Relaxed structures from a DFT study of Ni on Al's site at the antiphase boundary on (112) in RuAl (Pm-3m)

They can include metastable forms and reference structures, such as a clean host or a free molecule. Learned potentials proposed many of the starting structures, and made any amorphous part.

A guest at one site (Al79NiRu80), relaxed in r2SCAN:
160
Lattice="8.4377 0 0 0 10.334 0 0 -1.3438 24.4593" pbc="T T T"
Al 2.11 1.096 0.575
Al 6.328 1.096 0.575
Ru 2.109 3.68 0.576
Ru 6.329 3.68 0.576
Al 2.11 6.264 0.574
Al 6.328 6.264 0.574
Ru 2.109 8.847 0.578
Ru 6.328 8.847 0.578
Ru 0 1.95 1.792
Ru 4.219 1.95 1.794
Al 0 4.533 1.794
Al 4.219 4.535 1.789
Ru 0 7.115 1.796
Ru 4.219 7.117 1.796
Al 0 9.701 1.792
Al 4.219 9.701 1.79
Ru 2.11 0.22 3.012
Ru 6.328 0.22 3.012
Al 2.109 2.803 3.012
Al 6.329 2.803 3.012
Ru 2.108 5.386 3.012
Ru 6.33 5.386 3.012
Al 2.109 7.971 3.013
Al 6.329 7.971 3.013
Al 0 1.08 4.228
Al 4.219 1.079 4.23
Ru 0 3.659 4.232
Ru 4.219 3.66 4.224
Al 0 6.248 4.232
Al 4.219 6.245 4.229
Ru 0 8.832 4.229
Ru 4.219 8.828 4.227
Ru 2.106 1.938 5.448
Ru 6.332 1.938 5.448
Ru 2.11 7.105 5.448
Ru 6.328 7.105 5.448
Al 2.108 9.688 5.449
Al 6.33 9.688 5.449
Al 2.111 4.518 5.451
Al 6.327 4.518 5.451
Ru 0 0.22 6.664
Ru 4.219 0.213 6.661
Al 0 2.778 6.698
Al 4.219 2.788 6.673
Ru 0 5.37 6.66
Ru 4.219 5.372 6.658
Al 0 7.953 6.671
Al 4.219 7.953 6.668
Al 2.103 1.049 7.889
Al 6.335 1.049 7.889
Ru 2.103 3.633 7.886
Ru 6.335 3.633 7.886
Al 2.108 6.207 7.888
Al 6.33 6.207 7.888
Ru 2.115 8.806 7.876
Ru 6.322 8.806 7.876
Al 0 9.643 9.037
Ru 4.219 1.9 9.129
Al 0 4.478 9.06
Al 4.219 4.492 9.051
Ru 0 7.052 9.123
Ru 4.219 7.065 9.117
Al 4.219 9.665 9.055
Ru 0 1.863 9.238
Al 2.115 7.851 10.231
Al 6.323 7.851 10.231
Al 2.123 2.691 10.256
Al 6.315 2.691 10.256
Ru 2.068 0.094 10.434
Ru 6.37 0.094 10.434
Ru 2.11 5.273 10.44
Ru 6.328 5.273 10.44
Al 4.219 1.012 11.46
Ru 4.219 3.625 11.549
Al 0 6.139 11.461
Al 4.219 6.191 11.452
Ru 0 8.764 11.496
Ru 4.219 8.797 11.53
Ru 0 3.525 11.58
Ni 0 0.948 11.709
Ru 2.104 4.129 12.841
Ru 6.334 4.129 12.841
Ru 2.093 9.342 12.801
Ru 6.345 9.342 12.801
Al 2.042 1.581 12.901
Al 6.396 1.581 12.901
Al 2.106 6.753 12.925
Al 6.332 6.753 12.925
Ru 4.219 2.455 13.924
Ru 4.219 7.645 13.934
Ru 0 7.657 13.93
Ru 0 2.52 14.023
Al 0 -0.089 14.14
Al 4.219 -0.116 14.141
Al 4.219 5.044 14.147
Al 0 5.069 14.158
Ru 2.108 0.686 15.257
Ru 6.33 0.686 15.257
Al 2.121 3.262 15.34
Al 6.316 3.262 15.34
Ru 2.114 5.856 15.259
Ru 6.324 5.856 15.259
Al 2.108 8.43 15.325
Al 6.33 8.43 15.325
Al 0 1.534 16.518
Al 4.219 1.535 16.492
Ru 0 4.119 16.521
Ru 4.219 4.109 16.517
Al 0 6.711 16.492
Al 4.219 6.704 16.496
Ru 0 9.276 16.506
Ru 4.219 9.273 16.507
Al 2.108 -0.203 17.714
Al 6.33 -0.203 17.714
Ru 2.112 2.374 17.734
Ru 6.325 2.374 17.734
Al 2.11 4.966 17.718
Al 6.328 4.966 17.718
Ru 2.109 7.541 17.731
Ru 6.329 7.541 17.731
Ru 4.219 0.645 18.942
Al 0 3.23 18.943
Al 4.219 3.23 18.946
Ru 0 5.815 18.946
Ru 4.219 5.815 18.945
Al 0 8.399 18.941
Al 4.219 8.398 18.942
Ru 0 0.645 18.951
Ru 2.109 -1.075 20.165
Ru 6.329 -1.075 20.165
Al 2.111 1.507 20.164
Al 6.327 1.507 20.164
Ru 2.109 4.093 20.164
Ru 6.329 4.093 20.164
Al 2.11 6.675 20.163
Al 6.328 6.675 20.163
Al 0 -0.219 21.385
Al 4.219 -0.218 21.378
Ru 0 2.366 21.382
Ru 4.219 2.365 21.382
Al 0 4.948 21.381
Al 4.219 4.948 21.38
Ru 0 7.532 21.382
Ru 4.219 7.532 21.382
Ru 2.111 0.635 22.599
Ru 6.327 0.635 22.599
Al 2.11 3.219 22.602
Al 6.328 3.219 22.602
Ru 2.109 5.803 22.598
Ru 6.329 5.803 22.598
Al 2.109 8.386 22.602
Al 6.329 8.386 22.602
Ru 0 -1.097 23.818
Ru 4.219 -1.096 23.814
Al 0 1.487 23.816
Al 4.219 1.488 23.818
Ru 0 4.07 23.816
Ru 4.219 4.072 23.815
Al 0 6.654 23.82
Al 4.219 6.654 23.819

A guest at one site (Al79NiRu80), relaxed in r2SCAN:
160
Lattice="8.4377 0 0 0 10.334 0 0 -1.3438 24.4593" pbc="T T T"
Al 2.103 1.103 0.576
Al 6.322 1.103 0.573
Ru 2.103 3.687 0.576
Ru 6.322 3.687 0.578
Al 2.103 6.269 0.581
Al 6.322 6.271 0.575
Ru 2.103 8.853 0.578
Ru 6.322 8.854 0.577
Ru 4.213 1.964 1.794
Ru 8.431 1.964 1.794
Al 4.212 4.548 1.793
Al 8.432 4.548 1.793
Ru 4.212 7.131 1.795
Ru 8.432 7.131 1.795
Al 4.212 9.715 1.792
Al 8.432 9.715 1.792
Ru 2.103 0.243 3.016
Ru 6.322 0.241 3.011
Al 2.103 2.823 3.013
Al 6.322 2.824 3.018
Ru 2.103 5.403 3.024
Ru 6.322 5.407 3.012
Al 2.103 7.99 3.015
Al 6.322 7.991 3.015
Al 4.214 1.105 4.23
Al 8.429 1.105 4.23
Ru 4.208 3.686 4.233
Ru 8.436 3.686 4.233
Al 4.213 6.271 4.231
Al 8.431 6.271 4.231
Ru 4.211 8.855 4.232
Ru 8.433 8.855 4.232
Al 6.322 4.554 5.448
Al 6.322 9.717 5.446
Ru 2.103 1.97 5.452
Ru 6.322 1.969 5.457
Al 2.103 4.537 5.489
Ru 2.103 7.131 5.454
Ru 6.322 7.13 5.451
Al 2.103 9.717 5.455
Ru 4.219 0.252 6.662
Ru 8.425 0.252 6.662
Al 0.011 2.831 6.676
Al 4.195 2.831 6.676
Ru 4.208 5.41 6.663
Ru 8.435 5.41 6.663
Al 4.212 7.991 6.674
Al 8.432 7.991 6.674
Al 2.103 1.08 7.892
Al 6.322 1.087 7.908
Ru 6.322 3.67 7.869
Al 2.103 6.24 7.897
Al 6.322 6.254 7.895
Ru 2.103 8.843 7.886
Ru 6.322 8.849 7.875
Ru 2.103 3.645 8.007
Ru 0.024 1.975 9.121
Ru 4.182 1.975 9.121
Al 4.235 4.56 9.058
Al 8.408 4.56 9.058
Ru 4.209 7.128 9.129
Ru 8.435 7.128 9.129
Al 4.218 9.721 9.052
Al 8.426 9.721 9.052
Al 6.322 2.74 10.224
Al 6.322 7.915 10.248
Al 2.103 7.892 10.262
Ru 2.103 0.155 10.415
Ru 2.103 5.274 10.448
Ru 6.322 0.175 10.452
Ni 2.103 2.711 10.505
Ru 6.322 5.338 10.455
Al 0.012 1.108 11.432
Al 4.194 1.108 11.432
Ru 4.236 3.681 11.518
Ru 8.407 3.681 11.518
Al 0.002 6.254 11.455
Al 4.205 6.254 11.455
Ru 4.214 8.859 11.543
Ru 8.429 8.859 11.543
Ru 2.103 4.07 12.812
Ru 6.322 4.105 12.845
Ru 6.322 9.249 12.831
Ru 2.103 9.26 12.814
Al 2.103 1.528 12.915
Al 6.322 1.513 12.917
Al 2.103 6.654 12.948
Al 6.322 6.682 12.934
Ru 4.216 2.435 13.92
Ru 8.428 2.435 13.92
Ru 0 7.602 13.929
Ru 4.206 7.602 13.929
Al 4.211 -0.146 14.127
Al 8.433 -0.146 14.127
Al 0.016 5.015 14.119
Al 4.19 5.015 14.119
Ru 2.103 0.636 15.249
Ru 6.322 0.63 15.251
Al 2.103 3.215 15.318
Al 6.322 3.204 15.325
Ru 2.103 5.811 15.277
Ru 6.322 5.792 15.252
Al 2.103 8.384 15.326
Al 6.322 8.373 15.327
Al 4.213 1.502 16.482
Al 8.431 1.502 16.482
Ru 4.212 4.073 16.506
Ru 8.432 4.073 16.506
Al 4.218 6.668 16.486
Al 8.426 6.668 16.486
Ru 4.212 9.24 16.508
Ru 8.432 9.24 16.508
Al 2.103 -0.234 17.71
Al 6.322 -0.236 17.711
Ru 2.103 2.341 17.723
Ru 6.322 2.34 17.727
Al 2.103 4.928 17.718
Al 6.322 4.931 17.71
Ru 2.103 7.51 17.73
Ru 6.322 7.51 17.73
Ru 4.212 0.624 18.937
Ru 8.432 0.624 18.937
Al 4.212 3.207 18.937
Al 8.432 3.207 18.937
Ru 4.213 5.791 18.939
Ru 8.431 5.791 18.939
Al 4.211 8.374 18.939
Al 8.432 8.374 18.939
Ru 2.103 -1.092 20.16
Ru 6.322 -1.094 20.16
Al 2.103 1.49 20.158
Al 6.322 1.488 20.159
Ru 2.103 4.074 20.161
Ru 6.322 4.073 20.159
Al 2.103 6.656 20.162
Al 6.322 6.654 20.161
Al 4.213 -0.231 21.376
Al 8.431 -0.231 21.376
Ru 4.213 2.352 21.377
Ru 8.431 2.352 21.377
Al 4.212 4.936 21.377
Al 8.431 4.936 21.377
Ru 4.213 7.519 21.377
Ru 8.431 7.519 21.377
Ru 2.103 0.627 22.595
Ru 6.322 0.628 22.595
Al 2.103 3.21 22.599
Al 6.322 3.211 22.6
Ru 2.103 5.793 22.598
Ru 6.322 5.794 22.597
Al 2.103 8.377 22.6
Al 6.322 8.377 22.6
Ru 4.212 -1.096 23.813
Ru 8.432 -1.096 23.813
Al 4.212 1.487 23.815
Al 8.432 1.487 23.815
Ru 4.212 4.07 23.815
Ru 8.432 4.07 23.815
Al 4.213 6.655 23.816
Al 8.431 6.655 23.816

A guest at one site (Al79NiRu80), relaxed in r2SCAN:
160
Lattice="8.4377 0 0 0 10.334 0 0 -1.3438 24.4593" pbc="T T T"
Al 2.1 1.1 0.577
Al 6.319 1.1 0.577
Ru 2.1 3.682 0.58
Ru 6.319 3.682 0.58
Al 2.101 6.266 0.578
Al 6.318 6.266 0.578
Ru 2.099 8.851 0.579
Ru 6.32 8.851 0.579
Ru 4.21 1.965 1.795
Ru 8.428 1.967 1.798
Al 4.21 4.548 1.794
Al 8.428 4.549 1.794
Ru 4.21 7.131 1.798
Ru 8.428 7.131 1.794
Al 4.21 9.716 1.794
Al 8.428 9.716 1.796
Ru 2.1 0.244 3.017
Ru 6.319 0.244 3.017
Al 2.101 2.825 3.019
Al 6.319 2.825 3.019
Ru 2.1 5.408 3.017
Ru 6.319 5.408 3.017
Al 2.098 7.992 3.017
Al 6.321 7.992 3.017
Al 4.21 1.108 4.23
Al 8.429 1.111 4.232
Ru 4.21 3.691 4.233
Ru 8.428 3.698 4.233
Al 4.21 6.277 4.236
Al 8.429 6.277 4.229
Ru 4.21 8.853 4.229
Ru 8.428 8.86 4.235
Ru 2.104 1.975 5.457
Ru 6.315 1.975 5.457
Al 2.095 4.555 5.458
Al 6.324 4.555 5.458
Ru 2.093 7.132 5.454
Ru 6.326 7.132 5.454
Al 2.104 9.721 5.452
Al 6.316 9.721 5.452
Ru 4.21 0.258 6.665
Ru 8.429 0.258 6.664
Al 4.21 2.837 6.673
Al 8.428 2.832 6.669
Ru 4.21 5.41 6.663
Ru 8.429 5.409 6.706
Al 4.21 7.999 6.67
Al 8.429 7.997 6.675
Al 2.098 1.104 7.9
Al 6.321 1.104 7.9
Ru 2.06 3.71 7.901
Ru 6.359 3.71 7.901
Al 2.107 6.27 7.903
Al 6.312 6.27 7.903
Ru 2.096 8.863 7.882
Ru 6.323 8.863 7.882
Ru 4.21 1.986 9.115
Ru 8.429 1.997 9.12
Al 4.21 4.562 9.052
Ni 8.428 4.565 9.09
Ru 4.21 7.145 9.128
Ru 8.429 7.109 9.119
Al 4.21 9.734 9.057
Al 8.429 9.731 9.058
Al 2.097 2.757 10.262
Al 6.323 2.756 10.262
Al 2.095 7.919 10.253
Al 6.324 7.918 10.253
Ru 2.097 5.337 10.444
Ru 6.322 5.337 10.444
Ru 2.099 0.177 10.453
Ru 6.321 0.177 10.453
Al 4.21 1.117 11.444
Al 8.429 1.111 11.447
Al 4.21 6.286 11.45
Al 8.429 6.263 11.442
Ru 8.428 3.712 11.526
Ru 4.21 8.87 11.548
Ru 8.428 8.858 11.543
Ru 4.21 3.712 11.551
Ru 2.096 4.055 12.827
Ru 6.323 4.055 12.827
Ru 2.1 9.223 12.833
Ru 6.319 9.223 12.833
Al 2.1 1.476 12.937
Al 6.32 1.476 12.937
Al 2.1 6.642 12.93
Al 6.319 6.642 12.93
Ru 4.21 2.41 13.924
Ru 8.428 2.407 13.923
Ru 4.21 7.578 13.928
Ru 8.428 7.576 13.925
Al 4.21 -0.171 14.133
Al 8.429 -0.173 14.134
Al 4.21 4.997 14.131
Al 8.429 4.99 14.132
Ru 2.101 0.607 15.261
Ru 6.318 0.607 15.261
Al 2.099 3.185 15.326
Al 6.32 3.185 15.326
Ru 2.099 5.773 15.257
Ru 6.32 5.773 15.257
Al 2.1 8.351 15.329
Al 6.319 8.351 15.329
Al 4.21 1.482 16.49
Al 8.428 1.48 16.488
Ru 4.21 4.052 16.51
Ru 8.428 4.052 16.513
Al 4.21 6.647 16.488
Al 8.428 6.647 16.487
Ru 4.21 9.22 16.514
Ru 8.428 9.218 16.512
Al 2.099 -0.256 17.717
Al 6.32 -0.256 17.717
Ru 2.099 2.321 17.73
Ru 6.32 2.321 17.73
Al 2.101 4.911 17.715
Al 6.318 4.911 17.715
Ru 2.1 7.488 17.73
Ru 6.319 7.488 17.73
Ru 4.21 0.606 18.942
Ru 8.428 0.606 18.942
Al 4.21 3.189 18.94
Al 8.428 3.189 18.942
Ru 4.21 5.773 18.942
Ru 8.428 5.774 18.942
Al 4.21 8.355 18.942
Al 8.428 8.357 18.942
Ru 2.1 -1.107 20.163
Ru 6.319 -1.107 20.163
Al 2.1 1.475 20.163
Al 6.319 1.475 20.163
Ru 2.101 4.06 20.163
Ru 6.319 4.06 20.163
Al 2.1 6.641 20.164
Al 6.319 6.641 20.164
Al 4.21 -0.243 21.38
Al 8.428 -0.243 21.38
Ru 4.21 2.341 21.379
Ru 8.428 2.341 21.38
Al 4.21 4.925 21.38
Al 8.428 4.925 21.379
Ru 4.21 7.507 21.381
Ru 8.428 7.507 21.379
Ru 2.1 0.618 22.598
Ru 6.319 0.618 22.598
Al 2.1 3.201 22.602
Al 6.319 3.201 22.602
Ru 2.1 5.785 22.599
Ru 6.319 5.785 22.599
Al 2.1 8.368 22.601
Al 6.319 8.368 22.601
Ru 4.21 -1.103 23.816
Ru 8.428 -1.103 23.816
Al 4.21 1.481 23.817
Al 8.428 1.481 23.818
Ru 4.21 4.064 23.817
Ru 8.428 4.066 23.817
Al 4.21 6.648 23.819
Al 8.428 6.65 23.817

A guest at one site (Al79NiRu80), relaxed in r2SCAN:
160
Lattice="8.4377 0 0 0 10.334 0 0 -1.3438 24.4593" pbc="T T T"
Al 2.105 1.102 0.576
Al 6.332 1.102 0.576
Ru 2.079 3.694 0.594
Ru 6.358 3.694 0.594
Al 2.115 6.267 0.573
Al 6.323 6.267 0.572
Ru 2.104 8.846 0.582
Ru 6.333 8.846 0.582
Ru 0 1.997 1.793
Ru 4.219 1.967 1.778
Ni 0 4.544 1.791
Al 4.219 4.543 1.789
Ru 0 7.088 1.792
Ru 4.219 7.118 1.805
Al 0 9.71 1.789
Al 4.219 9.71 1.79
Ru 2.104 0.237 3.003
Ru 6.333 0.237 3.003
Al 2.116 2.817 3.011
Al 6.322 2.817 3.011
Ru 2.08 5.391 2.991
Ru 6.358 5.39 2.991
Al 2.106 7.981 3.008
Al 6.331 7.981 3.008
Al 0 1.106 4.22
Al 4.218 1.108 4.22
Ru 0 3.695 4.189
Ru 4.219 3.7 4.219
Al 0 6.269 4.224
Al 4.218 6.274 4.228
Ru 0 8.848 4.217
Ru 4.219 8.854 4.22
Ru 2.102 1.975 5.442
Ru 6.334 1.974 5.442
Al 2.106 4.553 5.437
Al 6.331 4.553 5.437
Ru 2.109 7.132 5.438
Ru 6.327 7.132 5.438
Al 2.11 9.722 5.439
Al 6.327 9.722 5.439
Ru -0.001 0.248 6.65
Ru -0.001 5.41 6.649
Ru 4.218 0.255 6.651
Al -0.001 2.823 6.674
Al 4.218 2.828 6.661
Ru 4.218 5.417 6.652
Al -0.001 7.995 6.666
Al 4.218 7.996 6.666
Al 2.108 1.091 7.892
Al 6.328 1.091 7.892
Ru 2.109 3.689 7.868
Ru 6.327 3.689 7.868
Al 2.108 6.259 7.891
Al 6.328 6.259 7.891
Ru 2.109 8.852 7.866
Ru 6.327 8.852 7.867
Al 8.437 9.717 9.05
Ru 4.218 1.964 9.12
Ru 8.437 1.961 9.124
Al 4.218 4.554 9.054
Al 8.437 4.55 9.054
Ru 4.218 7.131 9.121
Ru 8.437 7.127 9.119
Al 4.218 9.72 9.051
Al 2.109 2.746 10.246
Al 6.327 2.746 10.246
Al 2.108 7.912 10.246
Al 6.327 7.912 10.246
Ru 2.108 0.164 10.453
Ru 6.328 0.164 10.453
Ru 2.108 5.331 10.454
Ru 6.327 5.331 10.454
Al 4.218 1.094 11.447
Al 4.218 6.262 11.448
Al 8.436 6.26 11.448
Al 8.436 1.092 11.451
Ru 4.218 3.682 11.552
Ru 8.437 3.679 11.552
Ru 4.218 8.849 11.552
Ru 8.437 8.85 11.55
Ru 2.108 4.059 12.836
Ru 6.328 4.059 12.836
Ru 2.109 9.227 12.834
Ru 6.327 9.227 12.834
Al 2.108 1.48 12.939
Al 6.327 1.48 12.939
Al 2.108 6.648 12.939
Al 6.328 6.648 12.939
Ru 4.218 2.412 13.934
Ru 8.436 2.411 13.935
Ru 4.218 7.578 13.935
Ru 8.436 7.579 13.933
Al 4.218 -0.171 14.141
Al 8.436 -0.171 14.141
Al 4.218 4.997 14.14
Al 8.436 4.997 14.14
Ru 2.108 0.611 15.267
Ru 6.327 0.611 15.267
Al 2.107 3.189 15.334
Al 6.328 3.189 15.334
Ru 2.108 5.778 15.267
Ru 6.327 5.778 15.267
Al 2.108 8.356 15.333
Al 6.328 8.356 15.333
Al 4.218 1.481 16.494
Al 8.437 1.482 16.495
Ru 4.218 4.053 16.517
Ru 8.437 4.055 16.519
Al 4.218 6.649 16.496
Al 8.437 6.651 16.491
Ru 4.218 9.219 16.519
Ru 8.436 9.221 16.519
Al 2.109 -0.254 17.722
Al 6.327 -0.254 17.722
Ru 2.108 2.322 17.736
Ru 6.327 2.322 17.736
Al 2.11 4.912 17.721
Al 6.326 4.912 17.721
Ru 2.108 7.49 17.735
Ru 6.328 7.49 17.735
Ru 4.218 0.608 18.948
Ru 8.437 0.61 18.948
Al 4.218 3.191 18.946
Al 8.437 3.192 18.948
Ru 4.218 5.774 18.948
Ru 8.437 5.776 18.94
Al 4.218 8.357 18.949
Al 8.437 8.359 18.949
Ru 2.109 -1.104 20.169
Ru 6.327 -1.104 20.169
Al 2.107 1.476 20.17
Al 6.329 1.476 20.17
Ru 2.109 4.061 20.168
Ru 6.327 4.061 20.168
Al 2.107 6.643 20.167
Al 6.329 6.643 20.167
Al -0.001 -0.24 21.385
Al 4.218 -0.243 21.385
Ru 4.218 2.341 21.382
Ru -0.001 2.35 21.388
Al -0.001 4.931 21.375
Al 4.218 4.924 21.389
Ru -0.001 7.513 21.386
Ru 4.218 7.504 21.385
Ru 2.11 0.622 22.605
Ru 6.327 0.622 22.605
Al 2.107 3.201 22.607
Al 6.33 3.201 22.607
Ru 2.103 5.779 22.6
Ru 6.334 5.779 22.6
Al 2.11 8.367 22.607
Al 6.327 8.367 22.607
Ru 0 -1.103 23.822
Ru 4.219 -1.109 23.819
Al 0 1.478 23.818
Al 4.218 1.473 23.812
Ru 4.219 4.047 23.82
Ru 0 4.051 23.848
Al 0 6.641 23.822
Al 4.218 6.64 23.822

A guest at one site (Al79NiRu80), relaxed in r2SCAN:
160
Lattice="8.4377 0 0 0 10.334 0 0 -1.3438 24.4593" pbc="T T T"
Ni 2.11 1.103 0.574
Al 6.329 1.101 0.573
Ru 2.11 3.647 0.574
Ru 6.329 3.677 0.588
Al 2.11 6.269 0.572
Al 6.329 6.268 0.572
Ru 2.11 8.891 0.576
Ru 6.329 8.86 0.561
Ru 0.03 1.951 1.772
Ru 4.191 1.951 1.772
Al 0.004 4.543 1.786
Al 4.216 4.542 1.786
Ru 0.005 7.132 1.785
Ru 4.215 7.132 1.785
Al 4.226 9.711 1.789
Al 8.432 9.711 1.79
Ru 2.11 0.253 2.973
Ru 6.329 0.256 3.002
Al 2.11 2.825 3.007
Al 6.329 2.83 3.013
Ru 2.11 5.405 3.001
Ru 6.329 5.411 3.003
Al 2.11 7.996 3.003
Al 6.329 7.997 3.005
Al 0.003 1.105 4.217
Al 4.217 1.105 4.217
Ru 0 3.682 4.218
Ru 4.22 3.682 4.218
Al 0 6.274 4.218
Al 4.221 6.274 4.218
Ru 0.007 8.859 4.221
Ru 4.213 8.86 4.221
Ru 2.11 1.963 5.436
Ru 6.329 1.971 5.442
Al 2.11 4.555 5.44
Al 6.329 4.556 5.439
Ru 2.11 7.134 5.438
Ru 6.329 7.142 5.44
Al 2.11 9.717 5.448
Al 6.329 9.722 5.435
Ru 0 5.42 6.65
Ru 4.22 5.42 6.65
Ru 0 0.256 6.651
Ru 4.22 0.256 6.651
Al 0.002 2.832 6.664
Al 4.218 2.832 6.664
Al 0.002 7.999 6.666
Al 4.218 7.999 6.666
Al 2.11 1.095 7.893
Al 6.329 1.096 7.894
Ru 2.11 3.689 7.867
Ru 6.329 3.692 7.868
Al 2.11 6.262 7.889
Al 6.329 6.264 7.891
Ru 2.11 8.857 7.873
Ru 6.329 8.859 7.868
Ru 0.001 1.968 9.12
Ru 4.22 1.968 9.12
Al 0 4.556 9.052
Al 4.22 4.556 9.052
Ru 0.002 7.133 9.121
Ru 4.218 7.134 9.121
Al 0 9.724 9.053
Al 4.22 9.724 9.053
Al 2.11 2.748 10.246
Al 6.329 2.749 10.247
Al 2.11 7.914 10.249
Al 6.329 7.915 10.245
Ru 2.11 0.167 10.454
Ru 6.329 0.166 10.453
Ru 2.11 5.334 10.453
Ru 6.329 5.334 10.453
Al 0.001 1.097 11.448
Al 4.219 1.097 11.448
Al 0 6.264 11.448
Al 4.22 6.264 11.449
Ru 0.001 3.685 11.551
Ru 4.219 3.685 11.551
Ru 0 8.852 11.551
Ru 4.22 8.852 11.55
Ru 2.11 4.064 12.834
Ru 6.329 4.064 12.835
Ru 2.11 9.229 12.836
Ru 6.329 9.232 12.836
Al 2.11 1.485 12.938
Al 6.329 1.486 12.938
Al 2.11 6.651 12.939
Al 6.329 6.652 12.939
Ru 0.001 2.416 13.933
Ru 4.22 2.415 13.933
Ru 0.001 7.583 13.933
Ru 4.22 7.582 13.933
Al 0.001 -0.166 14.14
Al 4.219 -0.166 14.14
Al 0 5.001 14.14
Al 4.22 5.001 14.14
Ru 2.11 0.616 15.266
Ru 6.329 0.615 15.266
Al 2.11 3.194 15.331
Al 6.329 3.193 15.334
Ru 2.11 5.781 15.267
Ru 6.329 5.782 15.267
Al 2.11 8.36 15.334
Al 6.329 8.359 15.333
Al -0.001 1.486 16.494
Al 4.221 1.486 16.494
Ru 0.002 4.058 16.518
Ru 4.218 4.058 16.518
Al 0 6.654 16.494
Al 4.22 6.653 16.494
Ru 0 9.224 16.518
Ru 4.22 9.224 16.518
Al 2.11 -0.249 17.721
Al 6.329 -0.249 17.72
Ru 2.11 2.329 17.73
Ru 6.329 2.328 17.737
Al 2.11 4.919 17.723
Al 6.329 4.917 17.722
Ru 2.11 7.497 17.736
Ru 6.329 7.496 17.736
Ru 0 0.613 18.947
Ru 4.22 0.613 18.947
Al 0.002 3.196 18.947
Al 4.218 3.196 18.947
Ru 0 5.782 18.948
Ru 4.22 5.782 18.948
Al 0.002 8.363 18.949
Al 4.218 8.363 18.949
Ru 2.11 -1.093 20.171
Ru 6.329 -1.101 20.166
Al 2.11 1.486 20.159
Al 6.329 1.48 20.172
Ru 2.11 4.071 20.169
Ru 6.329 4.062 20.167
Al 2.11 6.65 20.168
Al 6.329 6.647 20.168
Al 0.003 -0.238 21.386
Al 4.217 -0.238 21.386
Ru 0.007 2.339 21.382
Ru 4.213 2.339 21.382
Al -0.001 4.928 21.385
Al 4.221 4.928 21.385
Ru -0.001 7.516 21.386
Ru 4.221 7.516 21.386
Ru 2.11 0.61 22.632
Ru 6.329 0.606 22.603
Al 2.11 3.2 22.605
Al 6.329 3.199 22.604
Ru 2.11 5.79 22.604
Ru 6.329 5.785 22.602
Al 2.11 8.37 22.601
Al 6.329 8.366 22.596
Ru 0.03 -1.088 23.832
Ru 4.19 -1.088 23.832
Al 4.225 1.487 23.814
Al 8.433 1.486 23.814
Ru 0.005 4.066 23.82
Ru 4.215 4.066 23.82
Al 0.005 6.655 23.817
Al 4.215 6.655 23.818
